Relaxed structures: Pnnm NiSb2(010) on Pm-3m SmRh(100)

6 cells of NiSb2(010) on 10 of SmRh(100), with [001] along [012]; the film is strained by +0.8% and +0.0% in the plane and +0.0% along its normal. The learned potential PET-MAD placed the film on the substrate, for up to three pairs of terminations. DFT then relaxed up to 6 Å on each side of the interface, with the rest of the substrate held and the rest of the film rigid, and the same atoms of each slab alone.

The interface (24 Ni, 40 Rh, 48 Sb and 40 Sm atoms), relaxed in r2SCAN+rVV10:
152
Lattice="3.4682 6.9363 0 -13.8727 6.9363 0 0 0 38.4" pbc="T T F"
Sm 0.002 0.002 7.119
Sm -6.934 3.47 7.119
Sm -3.466 3.47 7.119
Sm 0.002 3.47 7.119
Sm -10.402 6.938 7.119
Sm -6.934 6.938 7.119
Sm -3.466 6.938 7.119
Sm 0.002 6.938 7.119
Sm -10.402 10.406 7.119
Sm -6.934 10.406 7.119
Rh -1.736 1.732 8.635
Rh -8.673 5.201 8.635
Rh -5.204 5.201 8.635
Rh -1.736 5.201 8.635
Rh 1.732 5.201 8.635
Rh -12.141 8.669 8.635
Rh -8.673 8.669 8.635
Rh -5.204 8.669 8.635
Rh -1.736 8.669 8.635
Rh -8.673 12.137 8.635
Sm -6.933 3.471 10.411
Sm -3.465 3.471 10.411
Sm 0.003 3.471 10.411
Sm -13.869 6.939 10.411
Sm -10.401 6.939 10.411
Sm -6.933 6.939 10.411
Sm -3.465 6.939 10.411
Sm 0.003 6.939 10.411
Sm -10.401 10.407 10.411
Sm -6.933 10.407 10.411
Rh -1.734 1.734 12.039
Rh -8.67 5.202 12.039
Rh -5.202 5.202 12.039
Rh -1.734 5.202 12.039
Rh 1.734 5.202 12.039
Rh -12.139 8.67 12.039
Rh -8.67 8.67 12.039
Rh -5.202 8.67 12.039
Rh -1.734 8.67 12.039
Rh -8.67 12.139 12.039
Sm 0 0 13.773
Sm -6.936 3.468 13.773
Sm -3.468 3.468 13.773
Sm 0 3.468 13.773
Sm -10.404 6.936 13.773
Sm -6.936 6.936 13.773
Sm -3.468 6.936 13.773
Sm 0 6.936 13.773
Sm -10.405 10.405 13.773
Sm -6.936 10.405 13.773
Rh -1.637 1.783 15.403
Rh 1.876 5.127 15.432
Rh -5.205 5.156 15.399
Rh -1.794 5.168 15.438
Rh -8.644 8.825 15.406
Rh -8.697 5.142 15.456
Rh -1.875 8.63 15.498
Rh -12.175 8.709 15.47
Rh -5.149 8.753 15.534
Rh -8.705 12.174 15.549
Sm 0.018 6.863 16.852
Sm -7.025 7 16.98
Sm -10.404 7.053 17.006
Sm -3.472 3.342 17.12
Sm -6.885 3.527 17.338
Sm 0.213 3.56 17.312
Sm -3.59 6.862 17.4
Sm 3.285 6.999 17.425
Sm -10.237 10.328 17.4
Sm -6.841 10.499 17.443
Rh -1.741 5.16 18.562
Rh -8.59 12.66 18.692
Rh -1.193 8.055 18.795
Rh -5.429 8.398 18.865
Rh -8.665 5.494 18.961
Rh -8.225 8.315 19.088
Rh -12.52 8.77 19.181
Rh -11.497 11.628 19.409
Rh -4.57 3.615 19.711
Sb -6.051 5.704 19.669
Sb -1.717 2.822 19.786
Sb 0.291 6.147 19.932
Sb -10.447 7.37 20.107
Sb -3.275 8.995 20.138
Sb -8.649 10.623 20.229
Rh 2.56 7.382 20.467
Ni -7.813 4.099 21.12
Ni -1.579 5.003 21.184
Ni -12.466 6.259 21.18
Ni -6.323 7.639 21.156
Ni 0.034 8.535 21.161
Ni -10.786 9.727 21.169
Sb -12.97 8.668 21.873
Sb -8.315 6.391 21.96
Sb -6.454 9.947 21.984
Sb -11.124 12.128 22.013
Sb -3.669 4.011 22.072
Sb -2.024 7.343 22.054
Sb -5.145 6.968 23.271
Sb 1.261 8.038 23.267
Sb -6.851 3.485 23.354
Sb -0.482 4.565 23.352
Sb -11.489 5.801 23.393
Sb -9.722 9.246 23.374
Ni -0.087 2.23 24.224
Ni -4.719 4.585 24.248
Ni 1.64 5.692 24.241
Ni -7.581 10.36 24.247
Ni -9.335 6.879 24.257
Ni -3.001 8.044 24.259
Sb -4.275 2.168 25.095
Sb -8.89 4.507 25.107
Sb -2.547 5.654 25.11
Sb -13.556 6.806 25.116
Sb -7.157 7.968 25.096
Sb -11.799 10.253 25.11
Sb -1.13 2.775 26.494
Sb -5.754 5.088 26.494
Sb 0.604 6.244 26.494
Sb -10.378 7.4 26.494
Sb -4.02 8.556 26.494
Sb -8.644 10.868 26.494
Ni -3.283 1.685 27.361
Ni -7.907 3.997 27.361
Ni -1.549 5.153 27.361
Ni -12.531 6.309 27.361
Ni -6.173 7.465 27.361
Ni -10.797 9.777 27.361
Sb -3.691 4.057 28.201
Sb -8.315 6.369 28.201
Sb -1.957 7.525 28.201
Sb -12.94 8.681 28.201
Sb -6.581 9.837 28.201
Sb -11.206 12.149 28.201
Sb -2.422 1.249 29.797
Sb -7.046 3.561 29.797
Sb -0.688 4.717 29.797
Sb -11.671 5.873 29.797
Sb -5.312 7.029 29.797
Sb -9.936 9.341 29.797
Ni -0.156 2.28 30.322
Ni -4.78 4.592 30.322
Ni 1.578 5.748 30.322
Ni -9.404 6.904 30.322
Ni -3.046 8.06 30.322
Ni -7.67 10.372 30.322
Sb -4.597 2.334 31.413
Sb -9.221 4.646 31.413
Sb -2.863 5.802 31.413
Sb -13.846 6.958 31.413
Sb -7.487 8.114 31.413
Sb -12.112 10.426 31.413

The slab of Pm-3m SmRh(100) alone (40 Rh and 40 Sm atoms), relaxed in r2SCAN+rVV10:
80
Lattice="3.4682 6.9363 0 -13.8727 6.9363 0 0 0 25.6" pbc="T T F"
Sm 0.002 0.002 7.194
Sm -6.934 3.47 7.194
Sm -3.466 3.47 7.194
Sm 0.002 3.47 7.194
Sm -10.402 6.938 7.194
Sm -6.934 6.938 7.194
Sm -3.466 6.938 7.194
Sm 0.002 6.938 7.194
Sm -10.402 10.406 7.194
Sm -6.934 10.406 7.194
Rh -1.736 1.732 8.71
Rh -8.673 5.201 8.71
Rh -5.204 5.201 8.71
Rh -1.736 5.201 8.71
Rh 1.732 5.201 8.71
Rh -12.141 8.669 8.71
Rh -8.673 8.669 8.71
Rh -5.204 8.669 8.71
Rh -1.736 8.669 8.71
Rh -8.673 12.137 8.71
Sm -6.933 3.471 10.486
Sm -3.465 3.471 10.486
Sm 0.003 3.471 10.486
Sm -13.869 6.939 10.486
Sm -10.401 6.939 10.486
Sm -6.933 6.939 10.486
Sm -3.465 6.939 10.486
Sm 0.003 6.939 10.486
Sm -10.401 10.407 10.486
Sm -6.933 10.407 10.486
Rh -1.734 1.734 12.114
Rh -8.67 5.202 12.114
Rh -5.202 5.202 12.114
Rh -1.734 5.202 12.114
Rh 1.734 5.202 12.114
Rh -12.139 8.67 12.114
Rh -8.67 8.67 12.114
Rh -5.202 8.67 12.114
Rh -1.734 8.67 12.114
Rh -8.67 12.139 12.114
Sm 0 0 13.848
Sm -6.936 3.468 13.848
Sm -3.468 3.468 13.848
Sm 0 3.468 13.848
Sm -10.404 6.936 13.848
Sm -6.936 6.936 13.848
Sm -3.468 6.936 13.848
Sm 0 6.936 13.848
Sm -10.405 10.405 13.848
Sm -6.936 10.405 13.848
Rh -1.734 1.735 15.442
Rh -8.671 5.203 15.442
Rh -5.202 5.203 15.442
Rh -1.734 5.203 15.442
Rh 1.734 5.203 15.442
Rh -12.139 8.671 15.442
Rh -8.671 8.671 15.442
Rh -5.202 8.671 15.442
Rh -1.734 8.671 15.442
Rh -8.671 12.139 15.442
Sm 0 0.002 17.255
Sm -6.937 3.47 17.255
Sm -3.468 3.47 17.255
Sm 0 3.47 17.255
Sm -10.405 6.938 17.255
Sm -6.937 6.938 17.255
Sm -3.468 6.938 17.255
Sm 0 6.938 17.255
Sm -10.405 10.406 17.255
Sm -6.937 10.406 17.255
Rh -1.735 1.736 18.434
Rh -8.671 5.204 18.434
Rh -5.203 5.204 18.434
Rh -1.735 5.204 18.434
Rh 1.733 5.204 18.434
Rh -12.139 8.672 18.434
Rh -8.671 8.672 18.434
Rh -5.203 8.672 18.434
Rh -1.735 8.672 18.434
Rh -8.671 12.14 18.434

The strained slab of Pnnm NiSb2(010) alone (24 Ni and 48 Sb atoms), relaxed in r2SCAN+rVV10:
72
Lattice="3.4682 6.9363 0 -13.8727 6.9363 0 0 0 25.6" pbc="T T F"
Sb -1.389 2.949 7.191
Sb -6.013 5.261 7.191
Sb 0.345 6.418 7.191
Sb -10.638 7.574 7.191
Sb -4.279 8.73 7.191
Sb -8.904 11.042 7.191
Ni -3.311 1.743 8.248
Ni -7.935 4.055 8.248
Ni -1.577 5.211 8.248
Ni -12.56 6.367 8.248
Ni -6.201 7.523 8.248
Ni -10.826 9.835 8.248
Sb 0.803 1.854 8.808
Sb -3.821 4.166 8.808
Sb 2.537 5.322 8.808
Sb -8.445 6.478 8.808
Sb -2.087 7.634 8.808
Sb -6.711 9.946 8.808
Sb -2.172 1.175 10.354
Sb -6.796 3.487 10.354
Sb -0.438 4.643 10.354
Sb -11.421 5.799 10.354
Sb -5.062 6.955 10.354
Sb -9.687 9.268 10.354
Ni -0.043 2.278 11.254
Ni -4.667 4.59 11.254
Ni 1.691 5.747 11.254
Ni -9.291 6.902 11.254
Ni -2.933 8.059 11.254
Ni -7.557 10.371 11.254
Sb -4.233 2.206 12.11
Sb -8.857 4.518 12.11
Sb -2.499 5.675 12.11
Sb -13.482 6.831 12.11
Sb -7.123 7.987 12.11
Sb -11.748 10.299 12.11
Sb -1.066 2.792 13.492
Sb -5.69 5.104 13.492
Sb 0.668 6.26 13.492
Sb -10.314 7.416 13.492
Sb -3.956 8.572 13.492
Sb -8.58 10.884 13.492
Ni -3.219 1.701 14.358
Ni -7.843 4.013 14.358
Ni -1.485 5.169 14.358
Ni -12.467 6.325 14.358
Ni -6.109 7.481 14.358
Ni -10.733 9.793 14.358
Sb -3.628 4.073 15.199
Sb -8.252 6.385 15.199
Sb -1.893 7.541 15.199
Sb -12.876 8.697 15.199
Sb -6.518 9.853 15.199
Sb -11.142 12.165 15.199
Sb -2.358 1.265 16.795
Sb -6.983 3.577 16.795
Sb -0.624 4.733 16.795
Sb -11.607 5.889 16.795
Sb -5.249 7.046 16.795
Sb -9.873 9.358 16.795
Ni -0.092 2.296 17.32
Ni -4.716 4.608 17.32
Ni 1.642 5.764 17.32
Ni -9.34 6.92 17.32
Ni -2.982 8.076 17.32
Ni -7.606 10.388 17.32
Sb -4.533 2.35 18.411
Sb -9.158 4.662 18.411
Sb -2.799 5.818 18.411
Sb -13.782 6.974 18.411
Sb -7.424 8.13 18.411
Sb -12.048 10.442 18.411

The interface (24 Ni, 40 Rh, 48 Sb and 40 Sm atoms), relaxed in r2SCAN+rVV10:
152
Lattice="3.4682 6.9363 0 -13.8727 6.9363 0 0 0 38.4" pbc="T T F"
Rh -1.741 1.726 6.881
Rh -8.678 5.194 6.881
Rh -5.209 5.194 6.881
Rh -1.741 5.194 6.881
Rh 1.727 5.194 6.881
Rh -12.146 8.662 6.881
Rh -8.678 8.662 6.881
Rh -5.209 8.662 6.881
Rh -1.741 8.662 6.881
Rh -8.678 12.131 6.881
Sm -3.474 3.461 8.094
Sm -0.006 3.461 8.094
Sm -10.41 6.929 8.094
Sm -6.942 6.929 8.094
Sm -3.474 6.929 8.094
Sm -0.006 6.929 8.094
Sm 3.463 6.929 8.094
Sm -10.41 10.398 8.094
Sm -6.942 10.398 8.094
Sm -3.474 10.398 8.094
Rh -1.738 1.732 9.857
Rh -8.674 5.2 9.857
Rh -5.206 5.2 9.857
Rh -1.738 5.2 9.857
Rh 1.731 5.2 9.857
Rh -12.142 8.668 9.857
Rh -8.674 8.668 9.857
Rh -5.206 8.668 9.857
Rh -1.738 8.668 9.857
Rh -8.674 12.137 9.857
Sm 0 0 11.453
Sm -6.936 3.468 11.453
Sm -3.468 3.468 11.453
Sm 0 3.468 11.453
Sm -10.404 6.936 11.453
Sm -6.936 6.936 11.453
Sm -3.468 6.936 11.453
Sm 0 6.936 11.453
Sm -10.405 10.405 11.453
Sm -6.936 10.405 11.453
Rh -1.734 1.734 13.187
Rh -8.67 5.202 13.187
Rh -5.202 5.202 13.187
Rh -1.734 5.202 13.187
Rh 1.734 5.202 13.187
Rh -12.139 8.67 13.187
Rh -8.67 8.67 13.187
Rh -5.202 8.67 13.187
Rh -1.734 8.67 13.187
Rh -8.67 12.139 13.187
Sm 0.003 3.454 14.773
Sm -6.945 6.877 14.849
Sm -0.003 6.936 14.776
Sm -6.922 3.477 14.902
Sm -3.517 3.49 14.925
Sm -10.416 6.936 14.9
Sm -6.923 10.476 14.859
Sm -13.837 6.941 15.002
Sm -3.466 6.97 15
Sm -10.398 10.391 14.956
Rh -1.768 1.812 16.341
Rh 1.679 5.184 16.434
Rh -8.404 8.8 16.435
Rh -1.66 5.126 16.483
Rh -5.514 8.582 16.452
Rh -8.673 5.18 16.639
Rh -4.973 5.183 16.67
Rh -1.669 8.511 16.746
Rh -12.144 8.831 16.742
Rh -8.829 12.121 16.685
Sm 0.508 7.002 18.105
Sm -3.93 9.796 18.149
Sm -0.417 3.397 18.183
Sm -9.926 7.557 18.151
Sm -6.641 6.565 18.332
Sm -7.2 10.759 18.43
Sm -3.962 3.283 18.619
Sm -2.731 6.468 18.627
Sm -10.952 10.841 18.563
Sm -13.237 7.069 18.692
Sb -1.708 1.675 20.476
Sb -4.736 7.785 20.511
Sb -6.318 4.249 20.627
Sb 0.045 5.243 20.583
Sb -10.928 6.142 20.644
Sb -9.132 9.503 20.611
Ni -2.017 4.044 21.355
Ni -0.305 7.554 21.435
Ni -9.531 11.953 21.416
Ni -11.275 8.519 21.452
Ni -6.585 6.502 21.599
Ni -4.875 9.995 21.554
Sb -2.494 6.46 22.123
Sb -4.179 2.985 22.208
Sb -13.427 7.444 22.189
Sb -11.689 10.924 22.173
Sb -8.728 5.391 22.321
Sb -6.988 8.843 22.348
Sb -0.987 3.508 23.635
Sb 0.733 6.989 23.674
Sb -10.244 8.163 23.732
Sb -3.823 9.337 23.73
Sb -8.503 11.617 23.716
Sb -5.557 5.862 23.765
Ni -0.564 1.13 24.529
Ni 1.167 4.604 24.527
Ni -5.144 3.481 24.573
Ni -9.816 5.791 24.59
Ni -3.41 6.945 24.55
Ni -8.078 9.256 24.601
Sb -2.975 4.56 25.409
Sb -1.265 8.03 25.427
Sb -12.303 9.176 25.437
Sb -5.905 10.349 25.447
Sb -10.555 12.633 25.426
Sb -7.649 6.875 25.455
Sb -1.592 1.679 26.818
Sb -6.216 3.991 26.818
Sb 0.142 5.147 26.818
Sb -10.84 6.303 26.818
Sb -4.482 7.46 26.818
Sb -9.106 9.772 26.818
Ni -2.011 4.057 27.685
Ni -6.635 6.369 27.685
Ni -0.277 7.525 27.685
Ni -11.259 8.681 27.685
Ni -4.901 9.837 27.685
Ni -9.525 12.149 27.685
Sb -4.153 2.961 28.525
Sb -8.778 5.273 28.525
Sb -2.419 6.429 28.525
Sb -13.402 7.585 28.525
Sb -7.043 8.741 28.525
Sb -11.668 11.053 28.525
Sb -1.15 3.621 30.121
Sb -5.774 5.933 30.121
Sb 0.584 7.089 30.121
Sb -10.399 8.245 30.121
Sb -4.04 9.401 30.121
Sb -8.664 11.713 30.121
Ni -0.618 1.184 30.646
Ni -5.242 3.496 30.646
Ni 1.116 4.652 30.646
Ni -9.866 5.808 30.646
Ni -3.508 6.964 30.646
Ni -8.132 9.276 30.646
Sb -3.325 4.706 31.738
Sb -7.949 7.018 31.738
Sb -1.591 8.174 31.738
Sb -12.574 9.33 31.738
Sb -6.215 10.486 31.738
Sb -10.84 12.798 31.738

The slab of Pm-3m SmRh(100) alone (40 Rh and 40 Sm atoms), relaxed in r2SCAN+rVV10:
80
Lattice="3.4682 6.9363 0 -13.8727 6.9363 0 0 0 25.6" pbc="T T F"
Rh -1.741 1.726 7.195
Rh -8.678 5.194 7.195
Rh -5.209 5.194 7.195
Rh -1.741 5.194 7.195
Rh 1.727 5.194 7.195
Rh -12.146 8.662 7.195
Rh -8.678 8.662 7.195
Rh -5.209 8.662 7.195
Rh -1.741 8.662 7.195
Rh -8.678 12.131 7.195
Sm -3.474 3.461 8.408
Sm -0.006 3.461 8.408
Sm -10.41 6.929 8.408
Sm -6.942 6.929 8.408
Sm -3.474 6.929 8.408
Sm -0.006 6.929 8.408
Sm 3.463 6.929 8.408
Sm -10.41 10.398 8.408
Sm -6.942 10.398 8.408
Sm -3.474 10.398 8.408
Rh -1.738 1.732 10.171
Rh -8.674 5.2 10.171
Rh -5.206 5.2 10.171
Rh -1.738 5.2 10.171
Rh 1.731 5.2 10.171
Rh -12.142 8.668 10.171
Rh -8.674 8.668 10.171
Rh -5.206 8.668 10.171
Rh -1.738 8.668 10.171
Rh -8.674 12.137 10.171
Sm 0 0 11.767
Sm -6.936 3.468 11.767
Sm -3.468 3.468 11.767
Sm 0 3.468 11.767
Sm -10.404 6.936 11.767
Sm -6.936 6.936 11.767
Sm -3.468 6.936 11.767
Sm 0 6.936 11.767
Sm -10.405 10.405 11.767
Sm -6.936 10.405 11.767
Rh -1.734 1.734 13.501
Rh -8.67 5.202 13.501
Rh -5.202 5.202 13.501
Rh -1.734 5.202 13.501
Rh 1.734 5.202 13.501
Rh -12.139 8.67 13.501
Rh -8.67 8.67 13.501
Rh -5.202 8.67 13.501
Rh -1.734 8.67 13.501
Rh -8.67 12.139 13.501
Sm 0.001 0.001 15.186
Sm -6.936 3.469 15.186
Sm -3.467 3.469 15.186
Sm 0.001 3.469 15.186
Sm -10.404 6.937 15.186
Sm -6.936 6.937 15.186
Sm -3.467 6.937 15.186
Sm 0.001 6.937 15.186
Sm -10.404 10.405 15.186
Sm -6.936 10.405 15.186
Rh -1.733 1.735 17.033
Rh -8.669 5.203 17.033
Rh -5.201 5.203 17.033
Rh -1.733 5.203 17.033
Rh 1.735 5.203 17.033
Rh -12.137 8.671 17.033
Rh -8.669 8.671 17.033
Rh -5.201 8.671 17.033
Rh -1.733 8.671 17.033
Rh -8.669 12.139 17.033
Sm -6.934 3.469 18.556
Sm -3.466 3.469 18.556
Sm 0.003 3.469 18.556
Sm -13.87 6.937 18.556
Sm -10.402 6.937 18.556
Sm -6.934 6.937 18.556
Sm -3.466 6.937 18.556
Sm 0.003 6.937 18.556
Sm -10.402 10.405 18.556
Sm -6.934 10.405 18.556
